Relaxed surfaces of Ta2S4CuIn (P3m1)

Miller indices refer to the conventional cell with roughly a = 3.4 Å, c = 14.4 Å. A slab's termination, or an adsorbate's site, needn't be the most stable one. Unless it was free, the lattice is the bulk crystal's, which may come from another functional.

A (0001) slab (1 Cu, 1 In, 4 S and 2 Ta atoms), relaxed in r2SCAN+rVV10 with the first 3 atoms held:
8
Lattice="3.3258 0 0 -1.6629 2.8802 0 0 0 27.2964" pbc="T T F"
Cu 0 1.92 11.876
S 0 1.92 14.055
Ta 1.663 0.96 15.605
S 1.663 0.96 7.46
Ta 0 1.92 8.991
S 1.663 0.96 10.596
S 0 1.92 17.174
In 0 0 19.69

A (0001) slab (1 Cu, 1 In, 4 S and 2 Ta atoms), relaxed in r2SCAN+rVV10 with the first 3 atoms held:
8
Lattice="3.3258 0 0 -1.6629 2.8802 0 0 0 27.4861" pbc="T T F"
Ta 0 1.92 11.872
S 1.663 0.96 13.472
Cu 0 1.92 14.749
In 0 0 7.664
S 1.663 0.96 10.315
S 0 1.92 16.929
Ta 1.663 0.96 18.489
S 0 1.92 20.013
